Relaxed structures from a DFT study of these cases:
- tricarbonyl(trimethylenemethane)ruthenium adsorbed on a full inhibitor layer of bis(dimethylamino)dimethylsilane (bound by SiMe2(NMe2)2 + H* → SiC4H12N* + C2H7N; 2.0 per nm²) on β-Si3N4(0001) with 6.0 OH and 6.0 NH per nm²
- the reaction [C4H12NSi]* + Ru(tmm)(CO)3 → [C4H12NSi]Ru(tmm)(CO)2* + CO (Ru(tmm)(CO)3 = tricarbonyl(trimethylenemethane)ruthenium) at a full inhibitor layer of bis(dimethylamino)dimethylsilane (bound by SiMe2(NMe2)2 + H* → SiC4H12N* + C2H7N; 2.0 per nm²) on β-Si3N4(0001) with 6.0 OH and 6.0 NH per nm²
- the reaction Ru(tmm)(CO)3 → Ru(tmm)(CO)2* + CO (Ru(tmm)(CO)3 = tricarbonyl(trimethylenemethane)ruthenium) at a full inhibitor layer of bis(dimethylamino)dimethylsilane (bound by SiMe2(NMe2)2 + H* → SiC4H12N* + C2H7N; 2.0 per nm²) on β-Si3N4(0001) with 6.0 OH and 6.0 NH per nm²
- the reaction O-H* + Ru(tmm)(CO)3 → O-Ru(CO)3(tmm·H)* (Ru(tmm)(CO)3 = tricarbonyl(trimethylenemethane)ruthenium) at a full inhibitor layer of bis(dimethylamino)dimethylsilane (bound by SiMe2(NMe2)2 + H* → SiC4H12N* + C2H7N; 2.0 per nm²) on β-Si3N4(0001) with 6.0 OH and 6.0 NH per nm²
- tricarbonyl(trimethylenemethane)ruthenium adsorbed on a full inhibitor layer of bis(dimethylamino)dimethylsilane (bound by SiMe2(NMe2)2 + H* → SiC4H12N* + C2H7N; 2.0 per nm²), less one molecule per cell, on β-Si3N4(0001) with 6.0 OH and 6.0 NH per nm²
- the reaction O-H* + Ru(tmm)(CO)3 → O-Ru(CO)3(tmm·H)* (Ru(tmm)(CO)3 = tricarbonyl(trimethylenemethane)ruthenium) at a full inhibitor layer of bis(dimethylamino)dimethylsilane (bound by SiMe2(NMe2)2 + H* → SiC4H12N* + C2H7N; 2.0 per nm²), less one molecule per cell, on β-Si3N4(0001) with 6.0 OH and 6.0 NH per nm²
- the reaction Ru(tmm)(CO)3 → Ru(tmm)(CO)2* + CO (Ru(tmm)(CO)3 = tricarbonyl(trimethylenemethane)ruthenium) at a full inhibitor layer of bis(dimethylamino)dimethylsilane (bound by SiMe2(NMe2)2 + H* → SiC4H12N* + C2H7N; 2.0 per nm²), less one molecule per cell, on β-Si3N4(0001) with 6.0 OH and 6.0 NH per nm²
- the reaction [C4H12NSi]* + Ru(tmm)(CO)3 → [C4H12NSi]Ru(tmm)(CO)2* + CO (Ru(tmm)(CO)3 = tricarbonyl(trimethylenemethane)ruthenium) at a full inhibitor layer of bis(dimethylamino)dimethylsilane (bound by SiMe2(NMe2)2 + H* → SiC4H12N* + C2H7N; 2.0 per nm²), less one molecule per cell, on β-Si3N4(0001) with 6.0 OH and 6.0 NH per nm²

They can include metastable forms and reference structures, such as a clean host or a free molecule. Learned potentials proposed many of the starting structures, and made any amorphous part.

A slab (C8H58N62O9Si47), relaxed in r2SCAN+rVV10 with the first 60 atoms held:
184
Lattice="13.1581 0 0 -6.5791 11.3953 0 0 0 25" pbc="T T F"
H 10.907 0.976 6
H 6.859 1.361 6
H 1.971 1.461 6
H 4.328 4.775 6
H 0.28 5.159 6
H 8.55 5.26 6
H -2.251 8.573 6
H 6.859 8.958 6
H 1.971 9.058 6
H 4.546 1.866 6.36
H -0.657 2.727 6.36
H 9.269 3.005 6.359
H -2.033 5.664 6.36
H 5.922 6.525 6.36
H 2.689 6.803 6.359
H 4.546 9.463 6.36
H -0.657 10.323 6.36
H -3.89 10.602 6.359
N 8.772 0 7.197
Si 10.487 0.212 7.197
Si 7.731 1.379 7.197
Si 1.52 2.207 7.197
N -0.203 2.392 7.197
N 4.609 2.426 7.197
N 8.752 2.779 7.197
N 2.193 3.798 7.197
Si 3.908 4.011 7.197
Si 1.152 5.177 7.197
Si 8.099 6.006 7.197
N -1.97 6.225 7.197
N 6.376 6.191 7.197
N 2.173 6.577 7.197
N -4.386 7.597 7.197
Si -2.672 7.809 7.197
Si 7.731 8.975 7.197
Si 1.52 9.804 7.197
N -0.203 9.989 7.197
N 4.609 10.023 7.197
N -4.406 10.375 7.197
N 4.386 0 8.649
N 10.985 1.02 8.649
N 1.97 1.372 8.649
N 6.783 1.406 8.649
Si 5.059 1.591 8.649
Si -1.152 2.42 8.649
Si 9.251 3.586 8.649
N -2.193 3.799 8.649
N 4.406 4.818 8.649
N 0.203 5.205 8.649
N 8.549 5.171 8.649
Si -1.52 5.389 8.649
Si 5.427 6.218 8.649
Si 2.672 7.384 8.649
N 4.386 7.597 8.649
N -2.173 8.617 8.649
N 1.97 8.969 8.649
N 6.782 9.003 8.649
Si 5.059 9.188 8.649
Si -1.152 10.017 8.649
Si -3.908 11.183 8.649
Si 10.489 0.199 10.098
Si 7.739 1.387 10.1
Si 1.506 2.209 10.094
N -0.22 2.393 10.095
N 4.62 2.415 10.1
N 8.76 2.791 10.099
N 2.19 3.799 10.121
Si 3.91 4.001 10.102
Si 1.159 5.191 10.099
Si 8.086 6.01 10.094
N -1.962 6.208 10.101
N 6.359 6.192 10.098
N 2.187 6.59 10.098
N -4.384 7.598 10.119
Si -2.664 7.795 10.098
Si 7.74 8.987 10.102
Si 1.504 9.804 10.097
N -0.221 9.995 10.098
N 4.618 10.009 10.101
N -4.39 10.386 10.1
N 2.19 11.392 10.116
N 10.966 1.013 11.548
N 1.963 1.379 11.536
N 8.543 5.184 11.54
N -2.159 8.592 11.55
N 1.936 8.967 11.549
N 6.802 1.422 11.557
Si 5.081 1.592 11.563
Si -1.163 2.404 11.558
Si 9.246 3.609 11.555
N 4.395 4.809 11.556
N 0.221 5.234 11.553
Si -1.5 5.383 11.565
Si 5.418 6.206 11.564
Si 2.67 7.402 11.561
N 6.804 9.023 11.557
Si 5.085 9.188 11.569
Si -1.163 10.005 11.56
Si -3.91 11.201 11.56
N 4.39 0.001 11.664
N 10.963 3.797 11.661
N 4.387 7.6 11.662
N -0.14 2.417 12.912
N 4.576 2.458 12.948
N 6.44 6.217 12.925
N 4.57 10.064 12.947
Si 10.472 0.226 13.008
Si 7.722 1.369 13.029
Si 1.541 2.217 12.995
N 8.753 2.745 12.975
Si 3.902 4.018 13.016
Si 1.148 5.146 13.022
Si 8.122 6.026 13.001
N -2.008 6.242 12.973
N 2.182 6.527 12.968
Si -2.683 7.821 13.016
Si 7.719 8.957 13.034
Si 1.541 9.817 13.01
N -0.167 10.023 12.969
N -4.403 10.336 12.976
N 8.766 0.004 13.138
N 2.199 3.795 13.159
N -4.377 7.604 13.15
H 9.541 2.642 13.613
H -2.485 5.62 13.626
H 2.961 6.439 13.618
H -3.618 10.222 13.618
H -0.475 10.741 13.623
H 4.278 1.836 13.692
H -0.57 2.823 13.733
H 4.299 9.446 13.705
H 6.003 6.6 13.754
H 1.862 0.397 14.133
H 8.464 4.219 14.149
H -0.554 5.786 14.222
H 1.858 8.018 14.193
H -1.296 9.011 14.204
O 10.94 1.104 14.295
O 2.01 1.349 14.303
O 4.38 4.868 14.317
O 0.185 5.164 14.341
O 8.642 5.167 14.299
O -2.208 8.691 14.318
O 2.026 8.97 14.323
O 6.796 1.309 14.37
O 6.787 8.93 14.37
H 6.317 9.742 14.641
H 6.289 2.093 14.665
H 0.356 2.232 15.835
H 3.523 2.159 15.82
Si 11.35 0.996 15.889
Si 4.736 4.692 15.918
H 6.995 5.74 15.94
H -1.016 3.328 16.003
H 5.715 6.941 15.996
H 3.659 9.814 15.968
H 4.846 1.056 16.213
N 5.384 3.095 16.204
N 5.5 10.838 16.197
C -0.62 2.356 16.308
C 4.407 2.033 16.445
H 2.34 4.323 16.448
C 6.013 5.957 16.366
H 5.04 8.795 16.383
H 8.978 0.536 16.453
C 4.573 9.767 16.563
H 0.863 0.123 16.651
H 9.395 2.228 16.695
H 2.804 5.995 16.725
C 9.758 1.205 16.825
C 3.139 4.959 16.836
H 7.198 9.778 16.83
H 7.302 3.675 16.866
H 6.952 1.95 16.995
C 6.734 10.758 16.979
C 6.526 2.95 17.106
H -0.463 2.399 17.389
H 6.123 6.039 17.45
H 4.077 2.008 17.494
H 4.289 9.807 17.625
H 9.878 1.032 17.898
H 3.245 4.76 17.905
H 6.557 10.887 18.057
H 6.246 3.078 18.163

A slab (C15H64N62O12RuSi47), relaxed in r2SCAN+rVV10 with the first 60 atoms held:
201
Lattice="13.1581 0 0 -6.5791 11.3953 0 0 0 32.5" pbc="T T F"
H 10.907 0.976 6
H 6.859 1.361 6
H 1.971 1.461 6
H 4.328 4.775 6
H 0.28 5.159 6
H 8.55 5.26 6
H -2.251 8.573 6
H 6.859 8.958 6
H 1.971 9.058 6
H 4.546 1.866 6.36
H -0.657 2.727 6.36
H 9.269 3.005 6.359
H -2.033 5.664 6.36
H 5.922 6.525 6.36
H 2.689 6.803 6.359
H 4.546 9.463 6.36
H -0.657 10.323 6.36
H -3.89 10.602 6.359
N 8.772 0 7.197
Si 10.487 0.212 7.197
Si 7.731 1.379 7.197
Si 1.52 2.207 7.197
N -0.203 2.392 7.197
N 4.609 2.426 7.197
N 8.752 2.779 7.197
N 2.193 3.798 7.197
Si 3.908 4.011 7.197
Si 1.152 5.177 7.197
Si 8.099 6.006 7.197
N -1.97 6.225 7.197
N 6.376 6.191 7.197
N 2.173 6.577 7.197
N -4.386 7.597 7.197
Si -2.672 7.809 7.197
Si 7.731 8.975 7.197
Si 1.52 9.804 7.197
N -0.203 9.989 7.197
N 4.609 10.023 7.197
N -4.406 10.375 7.197
N 4.386 0 8.649
N 10.985 1.02 8.649
N 1.97 1.372 8.649
N 6.783 1.406 8.649
Si 5.059 1.591 8.649
Si -1.152 2.42 8.649
Si 9.251 3.586 8.649
N -2.193 3.799 8.649
N 4.406 4.818 8.649
N 0.203 5.205 8.649
N 8.549 5.171 8.649
Si -1.52 5.389 8.649
Si 5.427 6.218 8.649
Si 2.672 7.384 8.649
N 4.386 7.597 8.649
N -2.173 8.617 8.649
N 1.97 8.969 8.649
N 6.782 9.003 8.649
Si 5.059 9.188 8.649
Si -1.152 10.017 8.649
Si -3.908 11.183 8.649
Si 10.49 0.198 10.101
Si 7.739 1.387 10.102
Si 1.505 2.21 10.093
N -0.222 2.389 10.098
N 4.622 2.418 10.098
N 8.758 2.793 10.1
N 2.19 3.799 10.115
Si 3.909 4.002 10.1
Si 1.16 5.189 10.098
Si 8.087 6.009 10.096
N -1.963 6.206 10.101
N 6.362 6.195 10.097
N 2.186 6.588 10.096
N -4.383 7.599 10.125
Si -2.664 7.793 10.095
Si 7.738 8.988 10.107
Si 1.505 9.805 10.092
N -0.22 9.999 10.095
N 4.62 10.008 10.104
N -4.391 10.386 10.101
N 2.191 11.391 10.117
N 1.967 1.383 11.533
N 4.394 4.814 11.549
N 0.219 5.23 11.549
N 8.55 5.188 11.543
N -2.152 8.592 11.548
N 1.926 8.962 11.54
Si -1.171 10.019 11.546
N 10.961 1.007 11.555
N 6.802 1.416 11.559
Si 5.081 1.6 11.564
Si -1.162 2.394 11.565
Si 9.246 3.609 11.558
Si -1.501 5.373 11.562
Si 5.421 6.207 11.563
Si 2.67 7.399 11.556
N 6.808 9.023 11.568
Si 5.086 9.187 11.573
Si -3.915 11.206 11.562
N 4.385 0.008 11.658
N 10.965 3.789 11.661
N 4.386 7.6 11.662
N -0.136 2.395 12.919
N 4.582 2.469 12.947
N 6.446 6.22 12.921
Si 10.468 0.222 13.02
Si 7.721 1.373 13.035
Si 1.548 2.217 12.995
N 8.751 2.746 12.976
Si 3.902 4.025 13.01
Si 1.142 5.139 13.018
Si 8.125 6.025 13.01
N -2.014 6.231 12.967
N 2.176 6.525 12.967
Si -2.681 7.804 12.998
Si 1.532 9.812 12.997
N -0.185 10.039 12.971
N 4.563 10.058 12.951
N -4.4 10.336 12.973
N 2.2 3.797 13.137
Si 7.72 8.964 13.051
N 2.177 11.391 13.147
N -4.368 7.609 13.179
H 9.531 2.655 13.624
H -2.47 5.609 13.635
H 2.963 6.417 13.606
H -3.637 10.279 13.645
H -0.46 10.804 13.59
H 4.304 1.855 13.706
H 4.309 9.441 13.715
H -0.574 2.755 13.757
H 5.998 6.563 13.762
H -1.202 9.101 13.961
H 1.854 7.957 14.073
H 8.436 4.227 14.188
O -2.068 8.693 14.249
H 1.847 0.447 14.257
O 10.934 1.098 14.306
O 2.056 1.393 14.313
O 4.367 4.9 14.295
O 0.193 5.132 14.344
O 8.635 5.172 14.312
H -0.525 5.783 14.298
O 1.971 8.908 14.28
O 6.793 1.317 14.373
O 6.8 8.941 14.395
H 6.31 2.11 14.69
H 6.301 9.73 14.671
H 3.257 10.072 15.712
Si 11.275 0.998 15.925
H 3.591 2.141 15.863
Si 4.694 4.74 15.91
H 6.884 5.926 15.937
H 0.419 7.368 15.896
H 0.457 9.842 15.938
H 0.448 1.892 15.961
H -0.751 3.188 15.988
H 5.528 7.046 16.016
H 4.413 8.8 16.089
N 5.417 3.175 16.196
H 4.97 1.115 16.267
N 5.177 10.762 16.278
H 8.857 0.861 16.425
C -0.526 2.182 16.358
H 2.309 4.241 16.382
C 5.891 6.076 16.365
C 4.079 9.805 16.372
C 4.489 2.076 16.477
Ru -2.097 8.615 16.497
H 9.451 2.515 16.572
H 2.674 5.938 16.667
C -3.257 10.067 16.703
C 9.694 1.468 16.778
H 7.309 3.861 16.848
C 3.063 4.922 16.785
C -3.346 7.237 16.805
C -0.22 7.383 16.771
C -0.203 9.81 16.798
O -3.884 11.012 16.928
H 7.028 2.126 17.03
C 6.562 3.111 17.107
H 6.645 9.512 17.121
O 9.122 6.399 17.193
H -0.365 6.432 17.27
C 6.187 10.492 17.297
H -0.348 10.743 17.33
H -6.182 11.235 17.264
H -0.437 2.259 17.445
H 6.014 6.15 17.448
H 3.677 9.741 17.394
H 4.171 2.062 17.529
C -0.308 8.588 17.528
H 9.762 1.357 17.863
H 3.154 4.73 17.858
H 6.27 3.259 18.157
H 5.752 10.481 18.308
C -1.357 8.586 18.518
H -1.559 7.668 19.057
H -1.539 9.498 19.076
O 4.626 2.722 22.521
C 3.772 2.626 23.248

A slab (C14H64N62O11RuSi47), relaxed in r2SCAN+rVV10 with the first 60 atoms held:
199
Lattice="13.1581 0 0 -6.5791 11.3953 0 0 0 32.5" pbc="T T F"
H 10.907 0.976 6
H 6.859 1.361 6
H 1.971 1.461 6
H 4.328 4.775 6
H 0.28 5.159 6
H 8.55 5.26 6
H -2.251 8.573 6
H 6.859 8.958 6
H 1.971 9.058 6
H 4.546 1.866 6.36
H -0.657 2.727 6.36
H 9.269 3.005 6.359
H -2.033 5.664 6.36
H 5.922 6.525 6.36
H 2.689 6.803 6.359
H 4.546 9.463 6.36
H -0.657 10.323 6.36
H -3.89 10.602 6.359
N 8.772 0 7.197
Si 10.487 0.212 7.197
Si 7.731 1.379 7.197
Si 1.52 2.207 7.197
N -0.203 2.392 7.197
N 4.609 2.426 7.197
N 8.752 2.779 7.197
N 2.193 3.798 7.197
Si 3.908 4.011 7.197
Si 1.152 5.177 7.197
Si 8.099 6.006 7.197
N -1.97 6.225 7.197
N 6.376 6.191 7.197
N 2.173 6.577 7.197
N -4.386 7.597 7.197
Si -2.672 7.809 7.197
Si 7.731 8.975 7.197
Si 1.52 9.804 7.197
N -0.203 9.989 7.197
N 4.609 10.023 7.197
N -4.406 10.375 7.197
N 4.386 0 8.649
N 10.985 1.02 8.649
N 1.97 1.372 8.649
N 6.783 1.406 8.649
Si 5.059 1.591 8.649
Si -1.152 2.42 8.649
Si 9.251 3.586 8.649
N -2.193 3.799 8.649
N 4.406 4.818 8.649
N 0.203 5.205 8.649
N 8.549 5.171 8.649
Si -1.52 5.389 8.649
Si 5.427 6.218 8.649
Si 2.672 7.384 8.649
N 4.386 7.597 8.649
N -2.173 8.617 8.649
N 1.97 8.969 8.649
N 6.782 9.003 8.649
Si 5.059 9.188 8.649
Si -1.152 10.017 8.649
Si -3.908 11.183 8.649
Si 10.49 0.199 10.101
Si 7.739 1.388 10.102
Si 1.505 2.21 10.094
N -0.222 2.389 10.098
N 4.622 2.418 10.098
N 8.758 2.793 10.101
N 2.19 3.799 10.115
Si 3.91 4.003 10.1
Si 1.159 5.189 10.098
Si 8.087 6.01 10.096
N -1.962 6.206 10.101
N 6.361 6.195 10.097
N 2.186 6.588 10.096
N -4.383 7.599 10.125
Si -2.664 7.793 10.095
Si 7.739 8.988 10.107
Si 1.505 9.805 10.092
N -0.22 10 10.095
N 4.62 10.008 10.104
N -4.391 10.386 10.101
N 2.191 11.391 10.117
N 1.966 1.382 11.533
N 4.394 4.814 11.549
N 0.219 5.23 11.549
N 8.55 5.189 11.542
N -2.152 8.593 11.548
N 1.925 8.962 11.541
Si -1.171 10.019 11.546
N 10.96 1.008 11.555
N 6.802 1.416 11.559
Si 5.081 1.6 11.564
Si -1.162 2.395 11.565
Si 9.246 3.609 11.558
Si -1.5 5.374 11.563
Si 5.421 6.208 11.563
Si 2.67 7.399 11.556
N 6.808 9.022 11.567
Si 5.086 9.188 11.573
Si -3.915 11.206 11.561
N 4.385 0.008 11.658
N 10.965 3.79 11.661
N 4.386 7.6 11.661
N -0.136 2.396 12.919
N 4.582 2.468 12.947
N 6.447 6.221 12.921
Si 10.467 0.223 13.019
Si 7.72 1.374 13.035
Si 1.548 2.217 12.996
N 8.751 2.747 12.976
Si 3.902 4.025 13.011
Si 1.143 5.139 13.018
Si 8.126 6.026 13.009
N -2.013 6.232 12.967
N 2.176 6.526 12.967
Si -2.681 7.805 12.999
Si 1.531 9.813 12.997
N -0.186 10.04 12.971
N 4.563 10.059 12.95
N -4.4 10.336 12.974
N 2.2 3.797 13.139
Si 7.719 8.964 13.052
N 2.177 11.392 13.145
N -4.368 7.609 13.178
H 9.532 2.654 13.623
H -2.469 5.61 13.635
H 2.963 6.417 13.606
H -3.635 10.275 13.644
H -0.459 10.806 13.589
H 4.304 1.854 13.706
H 4.315 9.443 13.717
H -0.573 2.761 13.756
H 6 6.569 13.761
H -1.204 9.103 13.961
H 1.857 7.959 14.075
H 1.852 0.439 14.238
H 8.44 4.226 14.183
O -2.07 8.695 14.25
O 10.931 1.099 14.307
O 2.053 1.387 14.311
O 4.368 4.899 14.297
O 0.193 5.131 14.344
O 8.637 5.172 14.309
H -0.523 5.783 14.3
O 1.973 8.911 14.28
O 6.792 1.317 14.373
O 6.796 8.94 14.392
H 6.308 2.108 14.693
H 6.301 9.73 14.677
H 3.272 10.052 15.718
Si 11.282 0.987 15.923
H 3.585 2.146 15.867
Si 4.704 4.736 15.909
H 6.903 5.904 15.934
H 0.435 7.384 15.874
H 0.456 9.861 15.936
H 0.447 1.9 15.952
H -0.763 3.185 16.002
H 5.559 7.036 16.016
H 4.437 8.785 16.085
N 5.421 3.166 16.19
H 4.957 1.109 16.263
N 5.196 10.749 16.261
H 8.863 0.839 16.43
C -0.527 2.178 16.359
H 2.323 4.241 16.408
C 5.912 6.062 16.362
C 4.103 9.789 16.37
C 4.486 2.074 16.477
Ru -2.083 8.609 16.5
H 9.461 2.487 16.624
H 2.69 5.941 16.667
C -3.239 10.06 16.731
C 9.703 1.434 16.796
H 7.322 3.835 16.83
C 3.081 4.927 16.795
C -3.333 7.229 16.801
C -0.197 7.387 16.754
C -0.199 9.815 16.798
H 7.024 2.104 17.021
O -3.856 11.006 16.98
C 6.569 3.094 17.096
H 6.67 9.506 17.102
H -0.329 6.431 17.247
O 9.13 6.394 17.185
H -6.151 11.23 17.221
C 6.217 10.488 17.272
H -0.349 10.742 17.339
H -0.432 2.242 17.447
H 6.037 6.132 17.446
H 3.712 9.727 17.397
H 4.174 2.062 17.53
C -0.289 8.586 17.519
H 9.779 1.29 17.877
H 3.183 4.749 17.869
H 6.284 3.251 18.147
H 5.795 10.491 18.288
C -1.332 8.569 18.515
H -1.523 7.643 19.047
H -1.518 9.473 19.083

A slab (C8H58N62O9Si47), relaxed in r2SCAN+rVV10 with the first 60 atoms held:
184
Lattice="13.1581 0 0 -6.5791 11.3953 0 0 0 25" pbc="T T F"
H 10.907 0.976 6
H 6.859 1.361 6
H 1.971 1.461 6
H 4.328 4.775 6
H 0.28 5.159 6
H 8.55 5.26 6
H -2.251 8.573 6
H 6.859 8.958 6
H 1.971 9.058 6
H 4.546 1.866 6.36
H -0.657 2.727 6.36
H 9.269 3.005 6.359
H -2.033 5.664 6.36
H 5.922 6.525 6.36
H 2.689 6.803 6.359
H 4.546 9.463 6.36
H -0.657 10.323 6.36
H -3.89 10.602 6.359
N 8.772 0 7.197
Si 10.487 0.212 7.197
Si 7.731 1.379 7.197
Si 1.52 2.207 7.197
N -0.203 2.392 7.197
N 4.609 2.426 7.197
N 8.752 2.779 7.197
N 2.193 3.798 7.197
Si 3.908 4.011 7.197
Si 1.152 5.177 7.197
Si 8.099 6.006 7.197
N -1.97 6.225 7.197
N 6.376 6.191 7.197
N 2.173 6.577 7.197
N -4.386 7.597 7.197
Si -2.672 7.809 7.197
Si 7.731 8.975 7.197
Si 1.52 9.804 7.197
N -0.203 9.989 7.197
N 4.609 10.023 7.197
N -4.406 10.375 7.197
N 4.386 0 8.649
N 10.985 1.02 8.649
N 1.97 1.372 8.649
N 6.783 1.406 8.649
Si 5.059 1.591 8.649
Si -1.152 2.42 8.649
Si 9.251 3.586 8.649
N -2.193 3.799 8.649
N 4.406 4.818 8.649
N 0.203 5.205 8.649
N 8.549 5.171 8.649
Si -1.52 5.389 8.649
Si 5.427 6.218 8.649
Si 2.672 7.384 8.649
N 4.386 7.597 8.649
N -2.173 8.617 8.649
N 1.97 8.969 8.649
N 6.782 9.003 8.649
Si 5.059 9.188 8.649
Si -1.152 10.017 8.649
Si -3.908 11.183 8.649
N 8.769 0.001 10.116
Si 10.489 0.198 10.098
Si 7.737 1.39 10.099
Si 1.507 2.211 10.094
N -0.219 2.392 10.097
N 4.615 2.41 10.105
N 8.762 2.79 10.095
N 2.191 3.8 10.12
Si 3.911 3.998 10.103
Si 1.161 5.191 10.098
Si 8.086 6.007 10.094
N -1.96 6.212 10.102
N 6.36 6.188 10.099
N 2.185 6.589 10.096
N -4.386 7.596 10.118
Si -2.668 7.796 10.098
Si 7.738 8.985 10.1
Si 1.509 9.806 10.097
N -0.22 9.991 10.101
N 4.62 10.008 10.101
N -4.395 10.386 10.097
N 10.973 1.008 11.548
N 1.968 1.384 11.539
N 8.555 5.181 11.535
N 1.974 8.981 11.539
N 6.796 1.43 11.553
Si 5.076 1.587 11.572
Si -1.161 2.4 11.56
Si 9.25 3.601 11.552
N 4.4 4.796 11.561
N 0.22 5.225 11.55
Si -1.497 5.381 11.563
Si 5.419 6.197 11.566
Si 2.67 7.403 11.556
N -2.18 8.603 11.555
N 6.8 9.012 11.553
Si 5.08 9.179 11.567
Si -1.156 10.002 11.568
Si -3.914 11.2 11.555
N -2.191 3.796 11.661
N 4.389 7.59 11.663
N -2.195 11.393 11.67
N -0.143 2.403 12.921
N 6.444 6.186 12.924
N -0.142 9.972 12.931
Si 10.478 0.218 13.005
Si 7.726 1.345 13.019
Si 1.536 2.216 13.001
N 4.576 2.449 12.992
N 8.76 2.728 12.959
Si 3.899 4.031 13.032
Si 1.148 5.144 13.016
Si 8.123 6.006 13
N -2 6.245 12.979
N 2.169 6.529 12.955
Si -2.686 7.817 13.002
Si 7.714 8.942 13.024
Si 1.544 9.809 13.005
N 4.584 10.056 12.954
N -4.416 10.33 12.965
N -4.381 7.588 13.149
N 2.197 11.39 13.14
N 2.198 3.791 13.161
H 4.091 1.823 13.635
H 9.546 2.631 13.6
H -2.49 5.617 13.616
H 2.932 6.476 13.624
H -3.624 10.236 13.6
H 4.267 9.435 13.692
H -0.591 2.763 13.754
H 5.98 6.464 13.778
H -0.604 10.226 13.795
H 1.859 0.405 14.146
H 6.019 1.968 14.208
H 8.473 4.212 14.168
H -0.549 5.781 14.217
O 10.944 1.09 14.297
O 2.033 1.353 14.306
O 6.776 1.371 14.344
O 4.372 4.922 14.304
O 0.189 5.159 14.342
O 8.655 5.162 14.301
H 1.81 8.054 14.276
O -2.213 8.717 14.31
O 2.046 8.993 14.337
O 6.81 8.92 14.381
H 6.283 9.711 14.595
H -2.714 8.496 15.101
Si 11.166 0.9 15.923
H -0.049 2.454 15.974
Si 4.29 4.989 15.967
H 2.012 6.013 15.982
H 3.289 7.233 15.973
H 6.224 6.524 16.085
H -1.573 3.298 16.23
H 6.773 4.865 16.162
H 3.765 9.586 16.16
H 8.86 0.047 16.273
H 4.536 1.532 16.259
N 5.47 10.83 16.25
C 2.998 6.261 16.383
H 0.778 0.338 16.504
H 8.948 1.782 16.511
C -1.02 2.384 16.468
H 5.828 2.707 16.541
C 5.984 5.54 16.5
H 5.291 8.746 16.464
H 2.203 2.235 16.585
C 9.477 0.843 16.697
N 3.88 3.497 16.688
C 4.72 9.653 16.684
H 7.336 9.976 16.688
C 4.825 2.412 16.852
H 1.831 3.931 16.89
C 6.779 10.895 16.894
C 2.542 3.134 17.11
H -0.842 2.378 17.546
H 2.898 6.384 17.464
H 6.044 5.616 17.588
H 9.53 0.697 17.779
H 4.515 9.664 17.765
H 4.881 2.093 17.902
H 6.704 11.004 17.986
H 2.51 2.934 18.19
